Relaxed structures: P43212 SiO2(100) on P63/mmc MoSe2(0001)

2 cells of SiO2(100) on 14 of MoSe2(0001), with [001] along [5-4-10]; the film is strained by +1.9% and +0.9% in the plane and −0.9% along its normal. The learned potential PET-MAD placed the film on the substrate, for up to three pairs of terminations. DFT then relaxed up to 6 Å on each side of the interface, with the rest of the substrate held and the rest of the film rigid, and the same atoms of each slab alone.

The strained slab of P43212 SiO2(100) alone (120 O and 60 Si atoms), relaxed in r2SCAN+rVV10:
180
Lattice="-1.655 8.5995 0 -14.8948 -2.8665 0 0 0 32" pbc="T T F"
O -12.296 5.158 7.072
O -4.85 6.597 7.07
O -14.307 2.8 7.34
O -6.862 4.234 7.34
O -10.418 3.173 7.714
O -2.974 4.607 7.696
O -9.817 5.885 7.681
O -2.37 7.319 7.681
Si -10.89 4.603 7.847
Si -13.421 5.901 7.85
Si -3.444 6.036 7.841
Si -5.975 7.339 7.847
O -11.617 -1.153 8.067
O -4.172 0.283 8.067
O -14.806 5.314 8.317
O -7.359 6.75 8.315
Si -14.111 1.973 8.606
Si -6.664 3.407 8.605
Si -16.384 5.268 8.691
Si -8.936 6.701 8.691
O -12.682 1.17 8.86
O -5.233 2.607 8.86
O -7.712 -0.416 9.008
O -10.027 0.725 8.997
O -15.221 0.812 9.034
O -0.265 1.017 9.007
O -7.771 2.244 9.033
O -2.58 2.16 8.999
Si -11.513 0.155 9.098
Si -4.066 1.591 9.099
O -11.445 5.081 9.416
O -3.994 6.508 9.414
Si -8.514 0.933 9.491
Si -1.066 2.366 9.492
O -14.136 3.008 9.982
O -6.69 4.442 9.981
O -9.007 5.829 10.33
O -1.559 7.261 10.33
O -11.672 -0.533 10.571
O -4.227 0.902 10.571
Si -10.694 5.243 10.812
Si -3.247 6.675 10.81
Si -14.743 4.114 10.903
Si -7.296 5.547 10.903
O -14.04 5.58 10.979
O -6.594 7.014 10.979
O -8.484 0.817 11.109
O -1.034 2.248 11.11
Si -11.462 -1.771 11.541
Si -4.015 -0.337 11.541
O -11.531 6.371 11.621
O -4.084 7.804 11.617
O -10.647 3.913 11.709
O -3.2 5.347 11.71
O -14.701 3.59 12.414
O -7.253 5.023 12.414
Si -8.453 1.276 12.632
Si -1.005 2.709 12.632
O -14.769 0.971 12.867
O -7.321 2.404 12.867
O -11.891 -1.268 13.011
O -4.444 0.165 13.011
O -9.916 1.831 13.034
O -12.495 2.254 13.014
Si -11.052 2.971 13.015
O -2.468 3.264 13.034
O -5.048 3.687 13.014
Si -3.604 4.404 13.015
Si -14.083 2.373 13.27
Si -6.636 3.806 13.27
O -8.13 -0.029 13.51
O -0.683 1.405 13.51
O -10.882 3.904 14.317
O -3.435 5.337 14.317
Si -12.034 -1.689 14.554
Si -4.586 -0.255 14.554
O -13.463 -2.393 14.809
O -6.015 -0.96 14.809
Si -7.621 -0.828 14.812
Si -0.173 0.605 14.812
O -14.373 2.709 14.814
O -6.926 4.142 14.814
O -9.906 6.291 14.797
O -2.459 7.724 14.797
O -12.528 5.868 14.956
O -5.08 7.301 14.956
Si -11.062 5.235 15.195
Si -3.614 6.668 15.195
O -11.921 -0.33 15.41
O -4.473 1.103 15.41
O -8.1 -0.047 16.14
O -0.652 1.386 16.14
Si -14.353 2.266 16.356
Si -6.906 3.7 16.356
O -15.486 1.139 16.591
O -8.038 2.572 16.591
Si -11.756 0.572 16.736
O -10.31 1.285 16.732
Si -4.308 2.005 16.736
O -2.862 2.718 16.732
O -10.922 4.817 16.738
O -3.475 6.25 16.738
O -12.889 1.714 16.758
O -5.442 3.147 16.758
Si -8.722 1.169 16.994
Si -1.274 2.602 16.994
O -14.676 3.57 17.234
O -7.228 5.004 17.234
O -11.924 -0.36 18.039
O -4.477 1.073 18.039
Si -10.774 5.233 18.282
Si -3.326 6.666 18.282
O -8.434 0.834 18.538
O -0.987 2.267 18.538
Si -15.183 4.37 18.536
Si -7.736 5.804 18.536
O -14.552 5.85 18.518
O -9.342 5.932 18.537
O -7.105 7.284 18.518
O -1.895 7.366 18.537
O -11.931 6.278 18.689
O -4.483 7.711 18.689
Si -11.745 -1.69 18.918
Si -4.297 -0.257 18.918
O -10.892 3.873 19.136
O -3.445 5.306 19.136
O -14.598 3.638 19.843
O -7.151 5.071 19.843
Si -8.378 1.341 20.055
Si -0.93 2.775 20.055
O -14.702 1.052 20.303
O -7.255 2.485 20.303
O -11.962 -1.3 20.473
O -4.514 0.134 20.473
O -9.846 1.856 20.546
Si -10.96 3.059 20.531
O -2.399 3.289 20.546
Si -3.513 4.492 20.531
O -12.416 2.327 20.732
O -4.968 3.76 20.732
Si -14.049 2.463 20.781
Si -6.601 3.896 20.781
O -7.994 0.048 20.927
O -0.547 1.481 20.927
O -10.595 3.975 21.779
O -3.148 5.408 21.779
Si -11.98 -1.884 21.972
Si -4.533 -0.451 21.972
O -12.539 5.61 22.22
O -5.091 7.044 22.22
Si -7.632 -0.766 22.261
Si -0.184 0.667 22.261
O -14.516 2.842 22.263
O -7.069 4.276 22.263
O -10.044 6.46 22.319
O -2.597 7.894 22.319
O -13.478 -2.267 22.431
O -6.031 -0.834 22.431
Si -11.025 5.2 22.82
Si -3.577 6.633 22.82
O -11.53 -0.545 22.884
O -4.082 0.888 22.884
O -8.197 0.253 23.491
Si -11.796 0.836 23.532
O -0.75 1.686 23.491
Si -4.348 2.269 23.532
Si -8.915 1.605 23.801
Si -1.468 3.038 23.801
O -13.162 1.428 23.887
Si -14.424 2.635 23.873
O -5.715 2.861 23.887
Si -6.976 4.069 23.873
O -15.687 1.507 24.119
O -10.483 1.545 24.076
O -8.239 2.94 24.119
O -3.036 2.979 24.076
O -10.928 4.817 24.303
O -3.48 6.25 24.303
O -14.351 3.732 24.902
O -6.903 5.165 24.902

The interface (56 Mo, 120 O, 112 Se and 60 Si atoms), relaxed in r2SCAN+rVV10:
348
Lattice="-1.655 8.5995 0 -14.8948 -2.8665 0 0 0 60.48" pbc="T T F"
Se -13.235 -1.911 7.521
Se -14.89 0.955 7.521
Se -11.58 0.955 7.521
Se -8.27 0.955 7.521
Se -4.96 0.955 7.521
Se -1.65 0.955 7.521
Se -13.235 3.822 7.521
Se -9.925 3.822 7.521
Se -6.615 3.822 7.521
Se -3.305 3.822 7.521
Se -11.58 6.688 7.521
Se -8.27 6.688 7.521
Se -4.96 6.688 7.521
Se -1.65 6.688 7.521
Mo -14.892 -0.956 9.176
Mo -11.582 -0.956 9.176
Mo -8.272 -0.956 9.176
Mo -13.237 1.91 9.176
Mo -9.927 1.91 9.176
Mo -6.617 1.91 9.176
Mo -3.307 1.91 9.176
Mo -14.892 4.777 9.176
Mo -11.582 4.777 9.176
Mo -8.272 4.777 9.176
Mo -4.962 4.777 9.176
Mo -1.652 4.777 9.176
Mo -6.617 7.643 9.176
Mo -3.307 7.643 9.176
Se -13.237 -1.912 10.825
Se -14.892 0.954 10.825
Se -11.583 0.954 10.825
Se -8.273 0.954 10.825
Se -4.963 0.954 10.825
Se -1.653 0.954 10.825
Se -13.237 3.82 10.825
Se -9.928 3.821 10.825
Se -6.617 3.82 10.825
Se -3.308 3.82 10.825
Se -11.583 6.687 10.825
Se -8.273 6.687 10.825
Se -4.962 6.687 10.825
Se -1.653 6.687 10.825
Se -14.895 -0.955 14.109
Se -11.585 -0.956 14.109
Se -8.275 -0.956 14.109
Se -4.965 -0.956 14.109
Se -13.24 1.911 14.109
Se -9.93 1.911 14.109
Se -6.62 1.911 14.109
Se -3.31 1.911 14.109
Se -14.895 4.777 14.109
Se -11.585 4.777 14.109
Se -8.275 4.777 14.109
Se -4.965 4.777 14.109
Se -1.655 4.777 14.109
Se -3.31 7.644 14.109
Mo -13.24 -1.911 15.769
Mo -9.93 -1.911 15.769
Mo -14.895 0.956 15.769
Mo -11.585 0.956 15.769
Mo -8.275 0.956 15.769
Mo -4.965 0.955 15.769
Mo -1.655 0.956 15.769
Mo -13.24 3.822 15.769
Mo -9.93 3.822 15.769
Mo -6.62 3.822 15.769
Mo -3.31 3.822 15.769
Mo -8.275 6.688 15.769
Mo -4.965 6.688 15.769
Mo -1.655 6.688 15.769
Se -14.895 -0.955 17.428
Se -11.585 -0.956 17.428
Se -8.275 -0.956 17.428
Se -4.965 -0.956 17.428
Se -13.24 1.911 17.428
Se -9.93 1.911 17.428
Se -6.62 1.911 17.428
Se -3.31 1.911 17.428
Se -14.895 4.777 17.428
Se -11.585 4.777 17.428
Se -8.275 4.777 17.428
Se -4.965 4.777 17.428
Se -1.655 4.777 17.428
Se -3.31 7.644 17.428
Se -13.24 -1.911 20.672
Se -9.93 -1.911 20.672
Se -14.895 0.956 20.672
Se -11.585 0.956 20.672
Se -8.275 0.956 20.672
Se -4.965 0.955 20.672
Se -1.655 0.956 20.672
Se -13.24 3.822 20.672
Se -9.93 3.822 20.672
Se -6.62 3.822 20.672
Se -3.31 3.822 20.672
Se -8.275 6.688 20.672
Se -4.965 6.688 20.672
Se -1.655 6.688 20.672
Mo -14.895 -0.955 22.332
Mo -11.585 -0.956 22.332
Mo -8.275 -0.956 22.332
Mo -4.965 -0.956 22.332
Mo -13.24 1.911 22.332
Mo -9.93 1.911 22.332
Mo -6.62 1.911 22.332
Mo -3.31 1.911 22.332
Mo -14.895 4.777 22.332
Mo -11.585 4.777 22.332
Mo -8.275 4.777 22.332
Mo -4.965 4.777 22.332
Mo -1.655 4.777 22.332
Mo -3.31 7.644 22.332
Se -13.24 -1.911 23.991
Se -9.93 -1.911 23.991
Se -14.895 0.956 23.991
Se -11.585 0.956 23.991
Se -8.275 0.956 23.991
Se -4.965 0.955 23.991
Se -1.655 0.956 23.991
Se -13.24 3.822 23.991
Se -9.93 3.822 23.991
Se -6.62 3.822 23.991
Se -3.31 3.822 23.991
Se -8.275 6.688 23.991
Se -4.965 6.688 23.991
Se -1.655 6.688 23.991
Se -14.87 -0.973 27.223
Se -11.565 -0.966 27.228
Se -8.264 -0.967 27.209
Se -13.216 1.896 27.226
Se -9.912 1.897 27.218
Se -6.602 1.891 27.21
Se -3.292 1.889 27.203
Se -8.251 4.746 27.208
Se -14.86 4.772 27.214
Se -11.565 4.765 27.22
Se -4.958 4.76 27.205
Se -1.623 4.752 27.2
Se -6.6 7.624 27.202
Se -3.29 7.626 27.203
Mo -3.296 3.812 28.84
Mo -8.259 6.664 28.843
Mo -1.626 6.667 28.841
Mo -13.219 -1.924 28.879
Mo -14.873 0.937 28.875
Mo -11.562 0.944 28.879
Mo -8.251 0.943 28.867
Mo -4.947 0.932 28.86
Mo -1.64 0.931 28.864
Mo -13.218 3.809 28.875
Mo -9.907 3.81 28.867
Mo -6.598 3.793 28.872
Mo -11.562 6.675 28.873
Mo -4.945 6.672 28.86
Se -14.887 -0.977 30.532
Se -11.557 -0.969 30.535
Se -8.237 -0.974 30.519
Se -13.22 1.897 30.534
Se -9.9 1.91 30.522
Se -6.593 1.886 30.532
Se -3.299 1.906 30.498
Se -14.885 4.756 30.524
Se -11.559 4.764 30.53
Se -8.245 4.764 30.523
Se -4.942 4.757 30.524
Se -1.648 4.761 30.513
Se -6.612 7.615 30.508
Se -3.277 7.613 30.505
O -3.256 -0.066 32.381
O -9.582 0.521 33.431
O -6.367 3 33.422
Si -3.163 0.658 33.739
O -14.708 0.907 33.756
O -2.08 1.947 33.754
O -12.169 -0.258 34.079
Si -10.573 -0.423 34.359
O -4.607 1.055 34.413
Si -5.943 2.011 34.521
Si -1.023 2.854 34.505
O -11.961 6.578 34.524
Si -13.556 0.259 34.746
Si -8.844 1.187 34.79
O -2.463 -0.323 34.908
O -7.268 0.958 34.929
O -9.243 2.703 35.233
O -14.692 -0.813 35.324
O -1.857 3.831 35.492
O -5.889 6.339 35.604
O -9.891 0.247 35.716
O -13.283 4.648 35.764
Si -11.998 5.642 35.848
O -10.649 4.774 35.941
Si -4.436 7.115 35.916
O -13.015 1.143 36.014
O -5.63 2.709 36.016
O -15.584 3.267 35.975
O -3.335 5.954 35.965
Si -7.347 6.21 36.111
O -8.047 4.825 36.174
Si -9.39 3.857 36.314
Si -1.969 5.183 36.327
Si -14.66 4.435 36.597
O -6.498 -1.165 36.653
O -15.465 5.84 36.698
O -12.11 6.508 37.219
O -4.662 7.715 37.407
Si -5.289 2.249 37.486
Si -12.806 0.789 37.579
Si -14.493 -1.828 37.849
O -1.214 1.063 37.785
O -3.799 1.643 37.756
Si -7.066 -0.283 37.945
O -9.438 3.379 37.864
O -1.961 4.802 37.9
O -13.897 -0.331 37.98
O -8.659 -0.218 37.969
O -11.32 0.301 37.989
O -6.392 1.153 37.995
Si -2.699 0.523 38.145
Si -10.162 -0.808 38.16
O -13.021 2.161 38.398
O -5.471 3.562 38.418
O -14.01 -2.552 39.212
O -6.562 -1.119 39.212
Si -9.706 3.648 39.455
Si -2.259 5.081 39.455
O -10.246 -1.305 39.711
O -2.798 0.128 39.711
Si -12.739 3.05 39.71
O -11.295 3.766 39.71
O -13.875 4.19 39.692
Si -5.292 4.483 39.71
O -3.848 5.199 39.71
O -6.427 5.623 39.692
O -9.02 5.048 39.862
O -1.572 6.481 39.862
Si -15.338 4.746 40.092
Si -7.89 6.179 40.092
O -9.092 2.429 40.309
O -1.644 3.862 40.309
O -12.898 2.146 41.036
O -5.45 3.58 41.036
Si -10.393 -0.888 41.254
Si -2.945 0.545 41.254
O -11.862 -0.26 41.489
O -4.415 1.173 41.489
O -14.45 0.087 41.636
O -7.003 1.52 41.636
Si -8.609 1.65 41.636
Si -1.161 3.084 41.636
O -15.358 5.192 41.633
O -7.911 6.625 41.633
O -9.241 0.171 41.655
O -1.793 1.604 41.655
Si -13.019 0.787 41.891
Si -5.572 2.22 41.891
O -11.863 6.38 42.132
O -4.416 7.814 42.132
O -9.112 2.454 42.938
O -1.665 3.887 42.938
Si -15.07 4.854 43.176
Si -7.623 6.288 43.176
O -12.875 1.207 43.435
O -5.428 2.64 43.435
O -10.904 4.308 43.418
O -13.482 4.731 43.431
Si -12.039 5.449 43.434
O -3.457 5.741 43.418
O -6.034 6.164 43.431
Si -4.592 6.882 43.434
O -15.761 3.455 43.578
O -8.313 4.889 43.578
Si -9.44 3.756 43.816
Si -1.992 5.19 43.816
O -14.024 -2.525 44.032
O -6.577 -1.092 44.032
O -11.885 6.352 44.761
O -4.437 7.785 44.761
Si -12.729 0.788 44.977
Si -5.281 2.222 44.977
O -11.259 0.162 45.213
O -3.811 1.595 45.213
Si -14.512 -1.749 45.358
O -13.883 -0.268 45.38
Si -7.064 -0.316 45.358
O -8.672 -0.191 45.353
O -6.436 1.165 45.38
O -1.224 1.242 45.353
O -9.414 3.317 45.359
O -1.966 4.75 45.359
Si -10.103 -0.888 45.615
Si -2.656 0.545 45.615
O -12.914 2.119 45.855
O -5.466 3.552 45.855
O -13.983 -2.566 46.676
O -6.536 -1.132 46.676
Si -9.74 3.643 46.899
Si -2.293 5.076 46.899
O -10.255 -1.166 47.229
O -2.808 0.267 47.229
Si -12.802 2.936 47.237
O -14.015 3.985 47.168
Si -5.354 4.37 47.237
O -6.567 5.419 47.168
O -11.319 3.558 47.309
O -3.872 4.992 47.309
O -9.214 5.145 47.261
O -1.766 6.578 47.261
O -8.889 2.46 47.642
O -1.441 3.893 47.642
Si -15.403 4.709 47.594
Si -7.955 6.143 47.594
O -12.974 1.749 48.349
O -5.527 3.183 48.349
Si -10.419 -0.938 48.819
Si -2.972 0.495 48.819
Si -13.193 0.317 48.866
Si -5.746 1.75 48.866
O -12.034 -0.711 49.088
O -9.719 0.485 49.132
O -4.586 0.722 49.088
Si -8.783 1.818 49.113
O -2.272 1.919 49.132
Si -1.335 3.251 49.113
O -14.654 -0.119 49.209
O -7.207 1.314 49.209
O -15.287 5.139 49.156
O -7.839 6.572 49.156
O -11.537 6.394 49.667
O -4.089 7.828 49.667
O -13.021 3.862 49.85
O -5.574 5.295 49.85
O -9.017 2.871 50.239
O -1.569 4.304 50.239
Si -14.458 4.605 50.466
Si -12.033 5.059 50.525
Si -7.011 6.038 50.466
Si -4.585 6.492 50.525
O -15.366 3.539 51.205
O -7.918 4.973 51.205
O -10.683 4.714 51.319
O -13.514 5.609 51.29
O -3.236 6.147 51.319
O -6.067 7.042 51.29
Si -9.19 3.95 51.516
Si -1.743 5.384 51.516
O -9.058 3.287 52.874
O -1.611 4.72 52.874

The strained slab of P43212 SiO2(100) alone (120 O and 60 Si atoms), relaxed in r2SCAN+rVV10:
180
Lattice="-1.655 8.5995 0 -14.8948 -2.8665 0 0 0 34.56" pbc="T T F"
O -3.048 -0.183 7.049
O -10.489 -1.625 7.056
Si -10.554 -0.839 8.348
Si -3.107 0.595 8.347
O -14.665 0.832 8.518
O -7.216 2.263 8.518
O -9.521 0.478 8.574
O -2.073 1.911 8.575
O -12.1 -0.332 8.846
O -4.652 1.097 8.854
Si -8.402 1.348 9.264
Si -0.954 2.782 9.264
Si -13.462 0.176 9.452
Si -6.015 1.607 9.455
O -10.106 -1.722 9.741
O -2.654 -0.296 9.733
O -14.621 -0.9 10.074
O -7.176 0.533 10.077
O -9.204 2.364 10.277
O -1.756 3.795 10.279
O -13.211 4.674 10.438
O -5.763 6.107 10.438
O -10.613 4.603 10.644
O -3.165 6.033 10.646
O -13.044 1.122 10.75
Si -11.852 5.636 10.68
Si -4.404 7.068 10.678
O -5.597 2.556 10.751
O -15.441 3.196 10.85
Si -14.689 4.556 10.909
O -7.995 4.631 10.85
Si -7.241 5.99 10.909
Si -9.364 3.702 11.095
Si -1.915 5.134 11.095
O -15.419 5.776 11.527
O -7.97 7.212 11.527
O -12.034 6.174 12.208
O -4.585 7.61 12.205
Si -12.742 0.729 12.274
Si -5.295 2.162 12.275
O -8.652 -0.417 12.548
O -11.249 0.115 12.506
O -1.205 1.018 12.548
O -3.802 1.549 12.507
Si -14.492 -1.833 12.644
Si -7.044 -0.4 12.644
O -9.423 3.354 12.667
O -1.974 4.787 12.667
O -13.845 -0.371 12.752
O -6.399 1.062 12.753
Si -10.136 -0.989 12.916
Si -2.689 0.445 12.916
O -12.911 2.073 13.172
O -5.464 3.507 13.172
O -14.022 -2.59 13.987
O -6.575 -1.157 13.987
Si -9.719 3.61 14.229
Si -2.272 5.043 14.229
O -10.258 -1.344 14.486
O -2.811 0.09 14.486
Si -12.752 3.012 14.484
O -11.308 3.728 14.485
O -13.887 4.152 14.466
Si -5.305 4.445 14.484
O -3.86 5.161 14.485
O -6.44 5.585 14.466
O -9.033 5.01 14.637
O -1.585 6.443 14.637
Si -15.35 4.707 14.866
Si -7.903 6.141 14.866
O -9.104 2.391 15.084
O -1.657 3.824 15.084
O -12.91 2.108 15.81
O -5.463 3.541 15.81
Si -10.405 -0.926 16.028
Si -2.958 0.507 16.028
O -11.875 -0.299 16.263
O -4.427 1.135 16.263
O -14.463 0.049 16.41
O -9.253 0.132 16.43
O -7.015 1.482 16.41
Si -8.621 1.612 16.411
O -1.806 1.566 16.43
Si -1.174 3.045 16.411
O -15.371 5.154 16.407
O -7.923 6.587 16.407
Si -13.032 0.749 16.666
Si -5.584 2.182 16.666
O -11.876 6.342 16.906
O -4.429 7.775 16.906
O -9.125 2.416 17.713
O -1.677 3.849 17.713
Si -15.083 4.816 17.95
Si -7.635 6.249 17.95
O -12.888 1.169 18.21
O -5.44 2.602 18.21
O -10.917 4.27 18.193
O -13.494 4.692 18.205
Si -12.052 5.41 18.208
O -3.47 5.703 18.193
O -6.047 6.126 18.205
Si -4.604 6.844 18.208
O -15.773 3.417 18.352
O -8.326 4.85 18.352
Si -9.452 3.718 18.591
Si -2.005 5.151 18.591
O -14.037 -2.563 18.806
O -6.589 -1.13 18.806
O -11.897 6.314 19.535
O -4.45 7.747 19.535
Si -12.741 0.75 19.752
Si -5.294 2.183 19.752
O -11.271 0.123 19.987
O -3.824 1.556 19.987
Si -14.524 -1.787 20.132
Si -7.077 -0.354 20.132
O -8.684 -0.229 20.128
O -1.237 1.204 20.128
O -9.427 3.279 20.134
O -1.979 4.712 20.134
O -13.896 -0.306 20.154
O -6.448 1.127 20.154
Si -10.116 -0.926 20.39
Si -2.668 0.507 20.39
O -12.926 2.081 20.63
O -5.479 3.514 20.63
O -13.996 -2.604 21.451
O -6.549 -1.171 21.451
Si -9.753 3.604 21.673
Si -2.305 5.038 21.673
O -14.027 3.947 21.942
O -6.58 5.38 21.942
O -10.268 -1.204 22.003
O -2.82 0.229 22.003
Si -12.814 2.898 22.011
Si -5.367 4.332 22.011
O -9.226 5.107 22.036
O -1.779 6.54 22.036
O -11.332 3.52 22.083
O -3.884 4.953 22.083
O -8.902 2.421 22.416
O -1.454 3.855 22.416
Si -15.415 4.671 22.368
Si -7.968 6.105 22.368
O -12.987 1.711 23.123
O -5.54 3.144 23.123
Si -10.432 -0.976 23.594
Si -13.206 0.278 23.64
Si -2.984 0.457 23.594
Si -5.759 1.712 23.64
O -12.046 -0.75 23.863
O -9.732 0.447 23.906
O -4.599 0.684 23.863
Si -8.795 1.78 23.887
O -2.284 1.881 23.906
Si -1.348 3.213 23.887
O -15.299 5.101 23.93
O -7.852 6.534 23.93
O -14.666 -0.157 23.984
O -7.219 1.276 23.984
O -11.549 6.356 24.441
O -4.102 7.789 24.441
O -13.034 3.824 24.624
O -5.587 5.257 24.624
O -9.03 2.832 25.014
O -1.582 4.266 25.014
Si -14.471 4.566 25.241
Si -7.023 6 25.241
Si -12.045 5.021 25.299
Si -4.598 6.454 25.299
O -15.378 3.501 25.979
O -7.931 4.934 25.979
O -10.695 4.676 26.093
O -13.527 5.571 26.065
O -3.248 6.109 26.093
O -6.08 7.004 26.065
Si -9.203 3.912 26.291
Si -1.755 5.345 26.291
O -9.071 3.248 27.648
O -1.623 4.682 27.648
